Relaxed structures: Ia-3 In2O3(110) on F-43m SiC(110)

1 cell of In2O3(110) on 6 of SiC(110), with [1-11] along [1-1-4]; the film is strained by +5.0% and +5.0% in the plane and −4.0% along its normal. The learned potential PET-MAD placed the film on the substrate, for up to three pairs of terminations. DFT then relaxed up to 6 Å on each side of the interface, with the rest of the substrate held and the rest of the film rigid, and the same atoms of each slab alone.

The interface (72 C, 48 In, 72 O and 72 Si atoms), relaxed in r2SCAN+rVV10:
264
Lattice="3.0762 8.7007 0 -9.2285 0 0 0 0 51.2" pbc="T T F"
C -6.155 1.129 6.721
C -3.079 1.129 6.721
C -0.002 1.129 6.721
C -6.155 5.479 6.721
C -3.079 5.479 6.721
C -0.002 5.479 6.721
Si -7.694 1.952 6.959
Si -4.618 1.952 6.959
Si -1.542 1.952 6.959
Si -4.618 6.303 6.959
Si -1.542 6.303 6.959
Si 1.534 6.303 6.959
Si -6.154 0.003 8.19
Si -3.077 0.003 8.19
Si -0.001 0.003 8.19
C -7.692 3.291 8.228
C -4.616 3.291 8.228
C -1.54 3.291 8.228
Si -6.154 4.353 8.19
Si -3.077 4.353 8.19
Si -0.001 4.353 8.19
C -4.616 7.641 8.228
C -1.54 7.641 8.228
C 1.536 7.641 8.228
C -6.154 1.085 9.772
C -3.078 1.085 9.772
C -0.002 1.085 9.772
Si -7.692 2.173 9.799
Si -4.616 2.173 9.799
Si -1.539 2.173 9.799
C -6.154 5.435 9.772
C -3.078 5.435 9.772
C -0.002 5.435 9.772
Si -4.616 6.523 9.799
Si -1.539 6.523 9.799
Si 1.537 6.523 9.799
Si -6.153 0.003 11.313
Si -3.077 0.003 11.313
Si -0.001 0.003 11.313
C -7.692 3.267 11.317
C -4.616 3.267 11.317
C -1.54 3.267 11.317
Si -6.153 4.353 11.313
Si -3.077 4.353 11.313
Si -0.001 4.353 11.313
C -4.616 7.617 11.317
C -1.54 7.617 11.317
C 1.536 7.617 11.317
C -6.152 1.088 12.852
C -3.076 1.088 12.852
C 0 1.088 12.852
Si -7.69 2.175 12.852
Si -4.614 2.175 12.852
Si -1.538 2.175 12.852
C -6.152 5.438 12.852
C -3.076 5.438 12.852
C 0 5.438 12.852
Si -4.614 6.526 12.852
Si -1.538 6.526 12.852
Si 1.538 6.526 12.852
Si -6.152 0 14.39
Si -3.076 0 14.39
Si 0 0 14.39
C -7.69 3.263 14.39
C -4.614 3.263 14.39
C -1.538 3.263 14.39
Si -6.152 4.35 14.39
Si -3.076 4.35 14.39
Si 0 4.35 14.39
C -4.614 7.613 14.39
C -1.538 7.613 14.39
C 1.538 7.613 14.39
C -6.152 1.088 15.928
C -3.076 1.088 15.928
C 0 1.088 15.928
Si -7.69 2.175 15.928
Si -4.614 2.175 15.928
Si -1.538 2.175 15.928
C -6.152 5.438 15.928
C -3.076 5.438 15.928
C 0 5.438 15.928
Si -4.614 6.526 15.928
Si -1.538 6.526 15.928
Si 1.538 6.526 15.928
Si -6.152 0 17.466
Si -3.076 0 17.466
Si 0 0 17.466
C -7.69 3.263 17.466
C -4.614 3.263 17.466
C -1.538 3.263 17.466
Si -6.152 4.35 17.466
Si -3.076 4.35 17.466
Si 0 4.35 17.466
C -4.614 7.613 17.466
C -1.538 7.613 17.466
C 1.538 7.613 17.466
C -6.156 1.092 19.009
C -3.075 1.087 18.995
C 0.004 1.09 19.023
Si -7.691 2.183 19.022
Si -4.614 2.174 18.997
Si -1.538 2.176 19.008
C -6.15 5.431 19.011
C -3.075 5.437 19.012
C 0 5.441 18.997
Si -4.613 6.525 19.005
Si -1.542 6.528 19.003
Si 1.546 6.52 18.991
C -4.608 3.258 20.524
C -1.54 3.259 20.548
Si -0.013 4.354 20.53
C -4.609 7.608 20.542
C -1.548 7.615 20.534
C 1.557 7.607 20.517
Si 0.006 8.68 20.513
Si -9.215 0.003 20.569
Si -6.157 0.01 20.552
C -7.7 3.277 20.577
Si -6.142 4.34 20.556
Si -3.077 4.348 20.554
C -3.056 1.083 22.039
Si -4.604 2.155 22.047
C -0.017 5.479 22.028
Si 1.549 6.488 22.02
C -6.166 1.135 22.083
Si -7.693 2.207 22.148
Si -1.514 2.162 22.094
C -6.126 5.409 22.119
C -3.082 5.418 22.129
Si -4.609 6.521 22.08
Si -1.57 6.546 22.107
C 0.007 1.097 22.152
Si -0.063 8.537 23.435
Si -0.03 4.462 23.549
C 1.505 7.59 23.493
C -4.638 7.738 23.509
Si -6.152 0.055 23.604
C -4.542 3.168 23.573
C -1.458 3.289 23.574
Si -3.04 4.21 23.605
C -1.623 7.649 23.58
C -7.671 3.411 23.713
Si -6.005 4.278 23.667
Si 2.996 8.646 23.657
O -7.893 2.84 25.049
O -0.118 5.258 25.011
O -6.111 0.778 25.123
O -3.086 4.925 25.086
O -5.851 5.165 25.095
O -0.316 0.475 25.202
In -4.087 1.537 25.237
In 1.654 6.318 25.205
In -4.068 6.748 25.233
In -0.742 2.666 25.559
O -0.253 8.676 26.691
In -6.945 2.12 26.872
O -4.67 2.541 27.029
In -0.912 6.541 26.972
O -3.076 6.686 26.985
In -3.515 4.332 27.09
O -1.419 4.192 27.23
O 1.334 6.52 27.246
O 0.135 1.768 27.279
In 1.946 8.683 27.304
O -7.508 3.617 28.486
O -6.395 0.868 28.58
In -4.12 0.898 28.569
O -4.604 5.199 28.601
In -0.511 3.058 28.814
In -3.759 7.452 28.844
O -5.907 7.738 28.78
O -1.975 1.084 28.935
O -1.39 7.436 28.913
In -6.759 5.615 28.951
O -4.467 2.233 30.215
In -6.782 2.411 30.245
O -1.67 4.248 30.162
O 1.175 6.712 30.413
In -0.829 0.041 30.472
O 0.246 2.069 30.531
In -3.901 4.391 30.472
In -1.026 6.375 30.691
O -3.343 6.551 30.726
O -6.131 4.54 30.78
O -6.408 1.325 32.017
In -1.068 3.156 31.985
O -5.88 7.704 32.03
O -1.923 1.017 32.12
In -4.087 1.386 32.193
In 2.023 5.786 32.193
O -1.383 7.928 32.266
O -3.251 3.562 32.369
O -0.218 5.181 32.354
In -3.685 7.829 32.403
O -6.372 4.37 33.608
In -0.578 0.162 33.693
O 0.027 2.412 33.661
In -6.979 2.217 33.914
O -3.095 6.227 33.858
In -0.827 6.567 33.913
O 1.442 6.907 33.973
In -4.154 4.273 34.142
O -7.585 0.063 34.224
O -4.758 2.023 34.171
In -7.198 5.307 35.429
O -1.479 0.873 35.467
O -1.435 7.954 35.472
In -0.642 3.049 35.639
O -0.27 5.208 35.562
In -3.679 7.347 35.639
O -2.807 3.42 35.713
In -3.661 1.278 35.846
O -7.55 3.111 35.808
O -5.004 5.431 35.805
O 1.685 6.584 37.106
In -0.63 6.762 37.135
O -4.746 8.598 37.053
O -4.977 2.362 37.304
In -0.825 0.041 37.363
In -3.905 4.391 37.362
O -2.83 6.42 37.422
In -7.178 2.025 37.582
O -0.267 2.201 37.617
O -3.055 0.19 37.67
O -2.804 3.354 38.921
O -0.255 5.675 38.908
In -4.144 7.507 38.876
O -4.999 5.367 39.011
In -4.129 1.435 39.084
In -7.163 5.736 39.084
O -6.371 0.831 39.245
O -7.535 3.578 39.157
In -0.609 3.478 39.294
O -6.327 7.912 39.26
O -3.268 0.061 40.492
O -3.024 6.766 40.521
In -3.642 4.52 40.552
In -0.826 6.592 40.749
O -0.038 1.864 40.765
In -7.011 2.212 40.789
O -4.737 2.572 40.842
In 1.97 8.632 40.988
O -1.425 4.414 41.141
O 1.38 6.388 41.084
O -4.603 5.276 42.245
In -4.135 1.012 42.328
O -6.414 0.854 42.419
O -7.682 3.616 42.36
In -3.698 7.382 42.531
In -0.589 2.955 42.633
O -1.394 7.536 42.6
O -5.883 7.692 42.591
O -1.944 1.123 42.699
In -6.792 5.622 42.837
In -6.697 2.48 43.924
O -4.515 2.301 43.968
O -1.622 4.192 44.023
In -0.812 0.002 44.083
In -3.914 4.38 44.063
In -1.038 6.197 44.141
O 0.461 1.688 44.205
O 1.054 6.891 44.194
O -3.167 6.413 44.41
O -6.064 4.469 44.494

The strained slab of Ia-3 In2O3(110) alone (48 In and 72 O atoms), relaxed in r2SCAN+rVV10:
120
Lattice="3.0762 8.7007 0 -9.2285 0 0 0 0 33.6" pbc="T T F"
O -0.138 5.715 7.149
O -2.712 3.046 7.255
O -6.235 0.73 7.414
O -5.048 5.541 7.388
O -6.416 7.879 7.425
In -4.185 1.522 7.463
O -7.655 3.632 7.479
In -7.194 5.713 7.507
In -4.371 7.614 7.477
In -0.578 3.623 7.603
O -3.297 0.041 8.619
In -3.679 4.517 8.698
O -2.997 6.763 8.779
O -0.039 1.871 8.931
In -7.029 2.213 8.911
In -0.819 6.602 8.963
O -4.806 2.624 9.128
In 1.976 8.654 9.199
O -1.496 4.457 9.348
O 1.35 6.472 9.401
In -4.142 0.945 10.544
O -4.54 5.24 10.545
O -6.431 0.86 10.614
O -7.599 3.602 10.562
In -0.6 3.003 10.725
In -3.708 7.4 10.758
O -5.851 7.798 10.786
O -1.954 1.073 10.874
In -6.713 5.632 10.95
O -1.38 7.498 10.892
O -1.663 4.252 12.126
O -4.46 2.237 12.179
In -6.776 2.415 12.208
In -0.823 0.045 12.435
In -3.895 4.395 12.435
O 1.182 6.716 12.376
O 0.252 2.073 12.494
O -6.125 4.544 12.743
In -1.019 6.379 12.654
O -3.337 6.555 12.69
In -1.062 3.16 13.948
O -6.401 1.329 13.98
O -5.874 7.708 13.993
O -1.916 1.021 14.084
In -4.081 1.39 14.157
In 2.03 5.79 14.156
O -1.376 7.932 14.229
O -3.244 3.566 14.332
O -0.212 5.185 14.317
In -3.678 7.833 14.366
O 0.034 2.416 15.624
O -6.365 4.374 15.571
In -0.571 0.166 15.656
O -3.088 6.231 15.821
In -6.973 2.221 15.877
In -0.821 6.571 15.877
O 1.449 6.911 15.936
O -4.752 2.027 16.134
In -4.147 4.277 16.105
O -7.579 0.067 16.187
O -1.473 0.877 17.431
In -7.192 5.311 17.392
O -1.428 7.958 17.435
O -0.263 5.212 17.525
In -0.635 3.053 17.602
In -3.672 7.351 17.602
O -2.8 3.424 17.676
In -3.655 1.282 17.81
O -7.543 3.115 17.771
O -4.997 5.435 17.768
O -4.74 8.602 19.017
O 1.692 6.588 19.07
In -0.623 6.766 19.099
In -0.819 0.045 19.326
O -4.971 2.366 19.267
In -3.899 4.395 19.326
O -2.824 6.424 19.385
In -7.171 2.029 19.545
O -3.049 0.194 19.634
O -0.26 2.205 19.58
In -4.138 7.511 20.839
O -2.797 3.358 20.884
O -0.249 5.679 20.871
In -4.122 1.44 21.047
O -4.992 5.371 20.975
In -7.157 5.74 21.047
O -7.528 3.582 21.12
O -6.364 0.835 21.208
O -6.32 7.916 21.223
In -0.602 3.482 21.257
O -3.261 0.065 22.455
In -3.635 4.524 22.515
O -3.017 6.77 22.484
O -0.032 1.868 22.728
In -0.82 6.596 22.712
In -7.004 2.216 22.752
O -4.73 2.576 22.805
O 1.387 6.393 23.048
In 1.976 8.636 22.951
O -1.419 4.418 23.104
O -4.597 5.28 24.209
In -4.128 1.016 24.292
O -7.675 3.62 24.323
O -6.408 0.858 24.382
In -3.692 7.386 24.494
In -0.582 2.959 24.596
O -1.387 7.54 24.563
O -5.876 7.696 24.554
O -1.938 1.127 24.662
In -6.785 5.626 24.8
O -4.508 2.305 25.931
In -6.69 2.484 25.888
In -0.805 0.006 26.046
O -1.615 4.196 25.986
In -3.907 4.383 26.026
In -1.032 6.201 26.105
O 0.467 1.692 26.169
O 1.06 6.895 26.157
O -3.161 6.417 26.373
O -6.057 4.473 26.457

The strained slab of Ia-3 In2O3(110) alone (48 In and 72 O atoms), relaxed in r2SCAN+rVV10:
120
Lattice="3.0762 8.7007 0 -9.2285 0 0 0 0 33.6" pbc="T T F"
O -3.096 5.708 7.146
O -0.191 7.64 7.236
O -5.79 2.923 7.431
O -5.209 8.126 7.441
In 1.937 7.431 7.501
In -7.06 1.237 7.566
O 1.357 5.43 7.636
In -0.945 5.618 7.578
O -1.542 3.55 7.694
In -3.725 3.722 7.722
In -3.821 6.86 8.799
O -8.201 2.346 8.938
O -1.49 0.073 9.035
O -5.982 0.225 9.046
In -6.843 4.182 9.009
In -0.722 8.617 9.11
O -3.441 2.084 9.217
In -1.162 2.245 9.314
O -4.706 4.852 9.286
O -1.636 6.512 9.394
O 1.549 5.645 10.501
O -4.874 7.624 10.553
In -7.364 1.16 10.653
In -4.037 3.444 10.844
O -1.762 3.807 10.8
O -6.295 3.092 10.876
In 2.147 7.824 10.883
In -0.67 5.754 11.083
O -0.048 8 11.12
O -0.294 1.293 11.15
In -6.864 4.71 12.343
O -6.431 0.444 12.382
O -3.4 2.064 12.386
O -4.565 4.81 12.476
In -1.155 2.67 12.553
O -2.027 6.598 12.627
In -4.192 6.969 12.553
O 0.17 4.587 12.719
O -6.513 6.907 12.722
In -4.249 0.039 12.761
O -0.088 1.419 13.967
In -4.204 3.256 14.05
O -6.519 3.434 14.02
O 0.143 7.655 14.218
In -7.085 1.276 14.277
O -2.004 3.598 14.336
In -0.929 5.627 14.277
O -4.567 7.817 14.531
In 2.344 7.993 14.496
O -4.855 1.127 14.585
In -0.69 2.511 15.79
O -4.579 4.343 15.822
O -2.03 6.664 15.835
O 0.165 4.651 15.926
In -6.899 4.281 15.998
In -0.705 8.582 15.998
O -6.528 6.44 16.071
O -1.54 0.486 16.159
O -7.736 2.105 16.174
In -4.225 6.539 16.208
O -4.615 1.297 17.413
O -1.785 3.256 17.465
In -1.18 5.506 17.498
In -4.007 3.45 17.719
In 2.146 7.801 17.718
O -4.815 8.141 17.663
O -0.124 7.461 17.778
In -6.833 1.394 17.947
O -6.228 3.645 17.976
O -3.401 5.605 18.029
In -3.788 0.36 19.234
O -0.279 4.795 19.272
O -6.476 6.414 19.277
O -1.488 0.46 19.367
In -1.116 2.619 19.444
In -4.231 7.021 19.444
O -8.18 2.247 19.518
O -5.983 0.236 19.61
O -3.437 2.557 19.613
In -7.325 4.389 19.651
O -3.164 5.77 20.858
In 1.948 7.606 20.941
O -0.367 7.784 20.911
O -6.009 3.305 21.109
In -7.081 1.276 21.168
In -0.933 5.626 21.168
O -5.08 7.948 21.227
O -1.491 3.466 21.422
In -3.808 3.642 21.387
O 1.297 5.478 21.476
In -3.749 6.861 22.649
O -1.489 0.023 22.708
O -8.21 2.308 22.734
O -5.961 0.324 22.816
In -0.741 8.632 22.84
In -6.862 4.235 22.877
O -3.461 2.091 22.989
O -4.634 4.831 23.041
In -1.173 2.176 23.061
O -1.579 6.472 23.057
O -4.907 7.7 24.203
O 1.468 5.684 24.259
In -7.357 1.183 24.408
O -1.839 3.854 24.48
In 2.148 7.827 24.639
O -6.294 3.102 24.677
In -4.056 3.447 24.693
O -0.033 7.989 24.817
In -0.713 5.744 24.903
O -0.327 1.267 24.983
In -6.837 4.85 26.009
In -4.471 0.134 26.139
O -4.683 4.86 26.14
In -4.221 6.944 26.1
O -6.523 0.402 26.185
O -3.265 1.962 26.189
In -1.215 2.744 26.154
O -2.069 6.765 26.236
O 0.254 4.272 26.344
O -6.402 6.944 26.459
